Relaxed point defects in SmEr3S6 (P21/m)

Each is one defect in a periodic cell, named by the atoms that it adds and removes. Nearby atoms may have rearranged, and its site needn't be the most stable one. Unless it was free, the lattice is the bulk crystal's, which may come from another functional.

Sm in place of one S atom (Er18S35Sm7, charge +1), loosely relaxed in r2SCAN:
60
Lattice="-10.9631 0 -0.0037 3.6291 0 -10.6223 0 -11.7961 0" pbc="T T T"
Er 0.136 -6.868 -10.574
Er -3.833 -4.932 -10.607
Er 0.12 -2.976 -10.579
S 2.141 -8.837 -10.205
S 2.182 -4.928 -10.208
S 2.11 -1 -10.207
S -2.565 -10.844 -9.862
S -2.486 -6.911 -9.383
S -2.505 -2.948 -9.406
Sm -7.562 -10.833 -8.73
Sm -7.505 -6.89 -8.541
Sm -7.541 -2.966 -8.54
S -5.363 -1.046 -8.257
S -5.213 -8.922 -8.162
S -5.287 -4.929 -8.179
S 0.305 -10.789 -7.877
S 0.62 -6.926 -7.896
S 0.573 -2.919 -7.899
Er -2.265 -10.659 -7.426
Er -3.732 -6.854 -7.071
Er -3.76 -2.949 -7.11
S -7.911 -4.926 -6.292
Sm -5.336 -10.956 -6.208
S -7.756 -9.039 -6.217
Er 0.339 -4.922 -6.209
S -7.849 -0.836 -6.239
Er 0.53 -8.775 -6.071
Er 0.43 -1.042 -6.097
S -2.321 -4.88 -5.924
S -2.343 -0.941 -5.913
S -2.191 -8.686 -5.807
S -5.023 -6.927 -4.677
S -5.041 -2.841 -4.7
Er -7.646 -6.84 -4.365
Er -7.675 -2.991 -4.39
S 0.604 -6.856 -4.26
S 0.571 -2.968 -4.284
S 0.48 -10.817 -4.231
Er -7.886 -10.817 -4.06
Er -3.631 -4.899 -3.518
Er -3.6 -8.844 -3.435
Er -3.585 -0.976 -3.43
S -7.979 -8.734 -2.594
S -7.913 -4.912 -2.634
S -7.991 -1.118 -2.605
S -2.068 -10.808 -2.392
S -2.069 -6.865 -2.407
S -2.063 -2.961 -2.404
Sm 0.096 -8.84 -2.003
Sm 0.146 -4.931 -2.029
Sm 0.092 -1.014 -2.009
S -4.853 -8.788 -1.201
S -4.857 -4.928 -1.182
S -4.859 -1.059 -1.214
S -9.585 -10.825 -0.414
S -9.589 -6.865 -0.328
S -9.615 -3.002 -0.35
Er -3.535 -10.825 -0.066
Er -7.564 -8.767 -0.01
Er -7.589 -1.102 -0.029

Sm in place of one S atom (Er18S35Sm7, charge +3, atomic moments summing to 1.1 μB), loosely relaxed in r2SCAN:
60
Lattice="-10.9631 0 -0.0037 3.6291 0 -10.6223 0 -11.7961 0" pbc="T T T"
Sm -5.797 -10.828 -10.619
Er -3.952 -4.913 -10.584
S 2.714 -9.12 -10.277
S 2.251 -4.913 -10.281
S 2.698 -0.727 -10.278
S -3.002 -10.818 -9.747
S -2.353 -6.657 -9.257
S -2.351 -3.165 -9.256
Sm -7.445 -6.88 -8.591
Sm -7.447 -2.95 -8.587
S -5.303 -8.891 -8.386
S -5.311 -0.939 -8.385
S -5.321 -4.915 -8.156
S 0.402 -10.818 -8.063
S 0.716 -6.96 -8.065
S 0.715 -2.888 -8.06
Sm -7.711 -10.821 -8.04
Er -3.733 -10.812 -7.14
Er -3.776 -6.863 -7.036
Er -3.776 -2.967 -7.041
Er 0.358 -4.922 -6.363
Er 0.307 -8.849 -6.287
Er 0.311 -0.992 -6.289
S -7.943 -8.811 -6.174
S -7.936 -4.926 -6.243
S -7.941 -1.039 -6.177
S -2.348 -8.855 -5.963
S -2.347 -0.977 -5.966
S -2.327 -4.917 -5.938
S -5.135 -10.813 -4.769
S -5.127 -6.896 -4.68
S -5.124 -2.934 -4.683
S 0.522 -10.819 -4.424
S 0.513 -6.86 -4.387
S 0.515 -2.981 -4.392
Er -7.772 -10.821 -4.286
Er -7.781 -6.864 -4.337
Er -7.777 -2.981 -4.333
Er -3.708 -8.848 -3.591
Er -3.66 -4.917 -3.573
Er -3.706 -0.981 -3.599
S -2.097 -10.812 -2.602
S -7.917 -4.925 -2.617
S -8.143 -9.019 -2.401
S -2.12 -6.876 -2.442
S -2.115 -2.957 -2.449
S -8.136 -0.841 -2.421
Sm -0.015 -8.763 -2.336
Sm -0.019 -1.072 -2.343
Sm 0.185 -4.919 -2.073
S -4.901 -4.899 -1.232
S -4.672 -8.861 -1.094
S -4.664 -0.962 -1.103
S -9.516 -6.838 -0.4
S -9.517 -2.992 -0.405
Er -3.106 -10.808 -0.107
Er -7.112 -8.431 -0.023
Er -3.494 -6.751 -0.026
Er -3.472 -3.059 -0.029
Er -7.093 -1.4 -0.041

Sm in place of one S atom (Er18S35Sm7, charge +5), relaxed in r2SCAN:
60
Lattice="-10.9631 0 -0.0037 3.6291 0 -10.6223 0 -11.7961 0" pbc="T T T"
Sm -5.73 -10.82 -10.567
Er -3.936 -4.917 -10.58
S 2.795 -9.161 -10.311
S 2.25 -4.917 -10.279
S 2.792 -0.678 -10.308
S -3.032 -10.816 -9.778
S -2.335 -6.648 -9.233
S -2.335 -3.178 -9.234
Sm -7.429 -6.859 -8.617
Sm -7.431 -2.968 -8.616
S -5.304 -8.913 -8.408
S -5.303 -0.925 -8.406
S -5.323 -4.913 -8.16
S 0.41 -10.814 -8.056
S 0.743 -6.984 -8.077
S 0.742 -2.859 -8.075
Sm -7.78 -10.812 -7.975
Er -3.715 -10.814 -7.127
Er -3.762 -6.852 -7.028
Er -3.759 -2.982 -7.028
Er 0.35 -4.922 -6.425
Er 0.29 -8.834 -6.287
Er 0.291 -1.005 -6.291
S -7.947 -8.827 -6.157
S -7.939 -4.919 -6.244
S -7.948 -1.011 -6.162
S -2.352 -8.853 -5.95
S -2.35 -0.979 -5.952
S -2.318 -4.92 -5.918
S -5.124 -10.816 -4.766
S -5.138 -6.912 -4.683
S -5.137 -2.921 -4.684
S 0.527 -10.819 -4.378
S 0.509 -6.833 -4.413
S 0.511 -3.006 -4.414
Er -7.783 -6.833 -4.347
Er -7.781 -2.993 -4.336
Er -7.754 -10.814 -4.243
Er -3.726 -8.849 -3.595
Er -3.701 -4.916 -3.585
Er -3.722 -0.986 -3.597
S -2.054 -10.815 -2.585
S -7.915 -4.921 -2.617
Sm -0.075 -8.66 -2.414
S -2.14 -6.852 -2.437
S -2.137 -2.98 -2.436
Sm -0.066 -1.18 -2.42
S -8.204 -0.796 -2.361
S -8.223 -9.06 -2.338
Sm 0.182 -4.919 -2.072
S -4.924 -4.911 -1.234
S -4.655 -8.877 -1.087
S -4.652 -0.955 -1.091
S -9.517 -6.827 -0.412
S -9.518 -2.999 -0.42
Er -3.093 -10.815 -0.119
Er -7.064 -8.402 -0.031
Er -3.509 -6.749 -0.02
Er -3.503 -3.078 -0.021
Er -7.059 -1.43 -0.041

Sm in place of one S atom (Er18S35Sm7, charge +4, atomic moments summing to 0.5 μB), relaxed in r2SCAN:
60
Lattice="-10.9631 0 -0.0037 3.6291 0 -10.6223 0 -11.7961 0" pbc="T T T"
Sm -5.762 -10.839 -10.593
Er -3.942 -4.911 -10.582
S 2.745 -9.148 -10.287
S 2.257 -4.916 -10.277
S 2.717 -0.711 -10.283
S -2.987 -10.817 -9.749
S -2.35 -6.655 -9.248
S -2.343 -3.169 -9.246
Sm -7.442 -6.869 -8.604
Sm -7.445 -2.96 -8.597
S -5.314 -8.912 -8.399
S -5.318 -0.927 -8.395
S -5.326 -4.915 -8.163
S 0.727 -6.967 -8.069
S 0.725 -2.879 -8.065
Sm -7.791 -10.812 -8.012
S 0.388 -10.816 -8.045
Er -3.727 -10.814 -7.136
Er -3.77 -6.855 -7.03
Er -3.767 -2.977 -7.034
Er 0.358 -4.922 -6.387
Er 0.284 -8.831 -6.278
Er 0.29 -1.012 -6.28
S -7.954 -8.826 -6.175
S -7.934 -4.924 -6.236
S -7.954 -1.014 -6.176
S -2.36 -8.851 -5.967
S -2.356 -0.981 -5.969
S -2.32 -4.919 -5.933
S -5.128 -10.814 -4.766
S -5.132 -6.899 -4.679
S -5.13 -2.934 -4.683
S 0.53 -10.818 -4.419
S 0.513 -6.842 -4.401
S 0.519 -2.995 -4.398
Er -7.757 -10.815 -4.257
Er -7.782 -6.859 -4.329
Er -7.778 -2.979 -4.326
Er -3.711 -8.846 -3.593
Er -3.671 -4.916 -3.577
Er -3.709 -0.987 -3.603
S -2.091 -10.815 -2.597
S -7.918 -4.922 -2.616
S -8.155 -9.022 -2.388
Sm -0.037 -8.748 -2.383
S -2.124 -6.865 -2.433
S -2.118 -2.967 -2.443
Sm -0.032 -1.09 -2.375
S -8.148 -0.818 -2.393
Sm 0.179 -4.922 -2.077
S -4.905 -4.903 -1.232
S -4.66 -8.862 -1.096
S -4.652 -0.963 -1.107
S -9.513 -6.845 -0.405
S -9.518 -2.982 -0.411
Er -3.114 -10.811 -0.111
Er -7.072 -8.429 -0.034
Er -3.5 -6.751 -0.023
Er -3.477 -3.063 -0.028
Er -7.049 -1.402 -0.047

Er in place of one S atom (Er19S35Sm6, charge +1), loosely relaxed in r2SCAN:
60
Lattice="-10.9631 0 -0.0037 3.6291 0 -10.6223 0 -11.7961 0" pbc="T T T"
Er 0.076 -10.813 -10.364
S 2.281 -4.912 -10.318
S 2.168 -8.903 -10.168
S 2.165 -0.923 -10.163
S -2.444 -6.9 -9.424
S -2.443 -2.931 -9.422
S -2.501 -10.816 -9.342
Sm -7.429 -10.818 -8.557
Sm -7.447 -6.846 -8.576
Sm -7.438 -2.983 -8.573
S -5.273 -8.821 -8.209
S -5.244 -4.919 -8.214
S -5.27 -1.007 -8.2
S 0.66 -6.641 -8.051
S 0.655 -3.181 -8.052
S 0.402 -10.805 -7.602
Er -3.88 -10.813 -7.098
Er -3.722 -6.854 -7.129
Er -3.725 -2.989 -7.129
Er 0.526 -8.495 -6.414
Er 0.527 -1.327 -6.423
S -7.867 -8.815 -6.326
S -7.852 -4.913 -6.279
S -7.871 -1 -6.329
Er 0.398 -4.912 -6.101
S -2.259 -4.921 -5.968
S -2.25 -8.844 -5.918
S -2.248 -0.987 -5.92
Er -0.993 -10.813 -4.874
S -5.005 -6.859 -4.71
S -5.002 -2.966 -4.71
S -5.112 -10.817 -4.648
Er -7.828 -10.806 -4.426
Er -7.647 -6.863 -4.374
Er -7.648 -2.957 -4.377
S 0.598 -6.89 -4.29
S 0.6 -2.932 -4.296
Er -3.517 -4.915 -3.555
Er -3.719 -8.789 -3.485
Er -3.714 -1.041 -3.479
S -7.914 -8.867 -2.67
S -7.91 -0.95 -2.67
S -7.887 -4.907 -2.647
S -1.957 -10.813 -2.538
S -2.037 -6.919 -2.441
S -2.031 -2.917 -2.439
Sm 0.227 -4.915 -2.069
Sm 0.251 -8.774 -1.972
Sm 0.253 -1.051 -1.968
S -4.811 -4.916 -1.243
S -4.793 -8.917 -1.133
S -4.794 -0.916 -1.133
S -9.492 -6.877 -0.36
S -9.49 -2.959 -0.361
S -9.511 -10.819 -0.347
Er -7.441 -8.859 -0.016
Er -3.451 -6.857 -0.04
Er -7.402 -4.915 -0.014
Er -3.451 -2.972 -0.041
Er -7.443 -0.977 -0.014

Er in place of one S atom (Er19S35Sm6, charge +3), loosely relaxed in r2SCAN:
60
Lattice="-10.9631 0 -0.0037 3.6291 0 -10.6223 0 -11.7961 0" pbc="T T T"
Er 0.061 -10.814 -10.369
S 2.291 -4.917 -10.297
S 2.168 -8.901 -10.138
S 2.17 -0.932 -10.14
S -2.448 -6.891 -9.431
S -2.447 -2.934 -9.432
S -2.498 -10.81 -9.349
Sm -7.478 -10.811 -8.554
Sm -7.465 -6.84 -8.573
Sm -7.467 -2.982 -8.578
S -5.246 -8.821 -8.214
S -5.238 -4.911 -8.226
S -5.245 -1.006 -8.214
S 0.639 -6.635 -8.05
S 0.632 -3.187 -8.046
S 0.409 -10.815 -7.617
Er -3.885 -10.813 -7.125
Er -3.715 -6.827 -7.135
Er -3.712 -3 -7.133
Er 0.552 -8.51 -6.44
Er 0.558 -1.319 -6.428
S -7.85 -8.825 -6.343
S -7.847 -4.919 -6.284
S -7.844 -1.012 -6.341
Er 0.417 -4.915 -6.093
S -2.253 -4.915 -5.971
S -2.24 -8.841 -5.92
S -2.236 -0.985 -5.922
Er -1.021 -10.81 -4.887
S -5.099 -10.813 -4.655
S -4.999 -6.859 -4.716
S -4.994 -2.969 -4.715
Er -7.804 -10.815 -4.422
Er -7.641 -6.874 -4.361
Er -7.638 -2.959 -4.363
S 0.602 -6.923 -4.29
S 0.605 -2.916 -4.288
Er -3.534 -4.917 -3.558
Er -3.744 -8.783 -3.479
Er -3.739 -1.046 -3.481
S -7.916 -8.885 -2.671
S -7.916 -0.952 -2.669
S -7.903 -4.916 -2.649
S -1.954 -10.808 -2.54
S -2.037 -6.919 -2.427
S -2.037 -2.908 -2.427
Sm 0.218 -4.907 -2.053
Sm 0.252 -8.778 -1.925
Sm 0.254 -1.039 -1.929
S -4.816 -4.914 -1.249
S -4.794 -8.915 -1.129
S -4.791 -0.914 -1.131
S -9.514 -6.874 -0.368
S -9.512 -2.952 -0.367
S -9.534 -10.81 -0.348
Er -7.404 -8.854 -0.025
Er -3.48 -6.854 -0.039
Er -7.381 -4.911 -0.027
Er -3.481 -2.975 -0.036
Er -7.404 -0.971 -0.023

Er in place of one S atom (Er19S35Sm6, charge +5), loosely relaxed in r2SCAN:
60
Lattice="-10.9631 0 -0.0037 3.6291 0 -10.6223 0 -11.7961 0" pbc="T T T"
Er -3.8 -4.688 -10.576
Er 0.09 -6.782 -10.54
Er 0.026 -2.874 -10.529
S 2.173 -8.908 -10.189
S 2.18 -4.945 -10.216
S 2.126 -1.015 -10.196
S -2.556 -10.612 -9.883
S -2.461 -6.721 -9.46
S -2.597 -2.586 -9.257
Sm -7.556 -10.924 -8.724
Sm -7.579 -6.892 -8.608
Sm -7.68 -3.104 -8.56
S -5.277 -8.516 -8.448
S -5.289 -4.793 -8.169
S 0.248 -11.005 -7.892
S 0.523 -7.058 -7.896
S 0.493 -3.16 -7.925
Er -2.41 -11.275 -7.484
S -5.004 -0.108 -7.329
Er -3.666 -6.653 -7.203
Er -3.82 -2.888 -6.91
S -7.878 -1.144 -6.366
S -7.866 -9.12 -6.332
S -7.936 -5.1 -6.303
Er -5.231 -9.533 -6.217
Er 0.282 -8.948 -6.166
Er 0.311 -5.083 -6.159
Er 0.453 -1.283 -6.159
S -2.532 -9.086 -6.001
S -2.358 -4.872 -5.84
S -2.12 -1.276 -5.663
S -5.044 -7.189 -4.764
S -5.063 -2.921 -4.549
Er -8.025 -11.053 -4.377
Er -7.704 -3.15 -4.419
S 0.438 -10.947 -4.28
S 0.535 -7.074 -4.269
Er -7.748 -6.972 -4.338
S 0.583 -3.129 -4.233
Er -3.681 -4.925 -3.458
Er -3.463 -1.162 -3.388
Er -3.271 -8.648 -3.338
S -7.866 -9.054 -2.748
S -7.971 -1.169 -2.723
S -7.855 -5.046 -2.609
S -2.1 -10.819 -2.422
S -1.99 -6.745 -2.313
S -2.073 -3.021 -2.313
Sm 0.247 -8.895 -1.952
Sm 0.228 -4.915 -2.005
Sm 0.141 -1.058 -2.005
S -4.8 -8.674 -1.315
S -4.881 -0.955 -1.26
S -4.882 -4.8 -1.123
S -9.559 -10.878 -0.362
S -9.574 -6.853 -0.42
S -9.557 -2.865 -0.259
Er -7.405 -8.562 -0.205
Er -7.46 -0.875 -0.216
Er -3.574 -10.743 -0.056

Er in place of one S atom (Er19S35Sm6, charge -1), loosely relaxed in r2SCAN:
60
Lattice="-10.9631 0 -0.0037 3.6291 0 -10.6223 0 -11.7961 0" pbc="T T T"
Er 0.188 -10.809 -10.615
Er 0.141 -6.889 -10.597
Er 0.169 -2.974 -10.569
S 2.191 -8.836 -10.223
S 2.205 -4.912 -10.231
S 2.186 -0.976 -10.236
S -2.467 -10.825 -9.618
S -2.481 -2.94 -9.461
S -2.502 -6.885 -9.401
Sm -7.533 -6.875 -8.554
Sm -7.542 -2.943 -8.574
Sm -7.558 -10.808 -8.544
S -5.264 -8.847 -8.197
S -5.281 -4.902 -8.179
S -5.233 -0.944 -8.235
S 0.575 -6.843 -7.955
S 0.49 -10.802 -7.934
S 0.554 -2.914 -7.92
Er -3.474 -10.601 -7.309
Er -3.614 -3.109 -7.161
Er -3.789 -6.877 -7.083
S -7.909 -8.82 -6.302
S -7.905 -4.889 -6.318
S -7.964 -0.94 -6.305
Er 0.368 -8.795 -6.218
Er 0.378 -4.901 -6.184
Er 0.257 -0.966 -6.175
S -2.285 -8.778 -5.889
S -2.274 -4.963 -5.918
S -2.508 -0.919 -5.919
Er -5.429 -0.652 -5.679
S -5.036 -6.896 -4.657
S -5.024 -2.955 -4.603
Er -7.695 -6.823 -4.437
Er -7.746 -2.95 -4.415
S 0.536 -10.79 -4.318
Er -7.819 -10.659 -4.325
S 0.574 -6.859 -4.305
S 0.536 -2.919 -4.311
Er -3.633 -8.888 -3.524
Er -3.545 -4.952 -3.485
Er -3.339 -1.089 -3.324
S -7.914 -4.895 -2.652
S -7.916 -0.937 -2.695
S -7.929 -8.747 -2.641
S -2.016 -10.793 -2.401
S -2.066 -6.947 -2.43
S -1.963 -3.033 -2.353
Sm 0.155 -8.837 -2.025
Sm 0.177 -4.937 -2.046
Sm 0.202 -1.003 -2.002
S -4.836 -8.842 -1.213
S -4.828 -4.925 -1.188
S -4.801 -1.012 -1.212
S -9.538 -10.813 -0.351
S -9.548 -6.878 -0.345
S -9.516 -2.945 -0.348
Er -7.478 -1.004 -0.103
Er -7.502 -8.804 -0.036
Er -7.479 -4.936 -0.028

Er in place of one S atom (Er19S35Sm6, charge +4, atomic moments summing to 0.6 μB), loosely relaxed in r2SCAN:
60
Lattice="-10.9631 0 -0.0037 3.6291 0 -10.6223 0 -11.7961 0" pbc="T T T"
Er 0.032 -10.813 -10.354
S 2.291 -4.915 -10.3
S 2.131 -8.906 -10.097
S 2.135 -0.926 -10.099
S -2.503 -10.81 -9.364
S -2.447 -6.903 -9.435
S -2.447 -2.924 -9.435
Sm -7.464 -6.823 -8.569
Sm -7.465 -3.001 -8.573
Sm -7.476 -10.811 -8.539
S -5.254 -8.817 -8.215
S -5.235 -4.914 -8.217
S -5.25 -1.011 -8.217
S 0.641 -6.581 -8.074
S 0.634 -3.242 -8.07
S 0.401 -10.814 -7.568
Er -3.894 -10.812 -7.162
Er -3.717 -6.826 -7.136
Er -3.717 -3.002 -7.134
Er 0.541 -8.447 -6.499
Er 0.549 -1.38 -6.491
S -7.868 -8.831 -6.333
S -7.851 -4.917 -6.262
S -7.86 -1.002 -6.332
Er 0.408 -4.914 -6.062
S -2.258 -4.916 -5.97
S -2.223 -8.84 -5.934
S -2.222 -0.988 -5.935
Er -0.985 -10.812 -5.004
S -5.002 -6.875 -4.712
S -5 -2.954 -4.712
S -5.002 -10.813 -4.646
Er -7.626 -10.812 -4.435
S 0.588 -6.959 -4.304
Er -7.646 -6.878 -4.349
Er -7.644 -2.955 -4.349
S 0.591 -2.875 -4.302
Er -3.552 -4.917 -3.569
Er -3.689 -8.757 -3.472
Er -3.688 -1.073 -3.472
S -7.991 -8.922 -2.684
S -7.988 -0.91 -2.684
S -1.845 -10.81 -2.606
S -7.921 -4.916 -2.643
S -2.027 -6.899 -2.412
S -2.027 -2.929 -2.412
Sm 0.213 -4.909 -2.032
Sm 0.215 -8.744 -1.829
Sm 0.218 -1.076 -1.829
S -4.829 -4.915 -1.259
S -4.795 -8.927 -1.153
S -4.793 -0.902 -1.153
S -9.556 -10.811 -0.329
S -9.507 -6.861 -0.346
S -9.504 -2.966 -0.347
Er -7.41 -8.849 -0.038
Er -3.5 -6.852 -0.048
Er -7.369 -4.913 -0.024
Er -3.502 -2.977 -0.046
Er -7.409 -0.976 -0.037
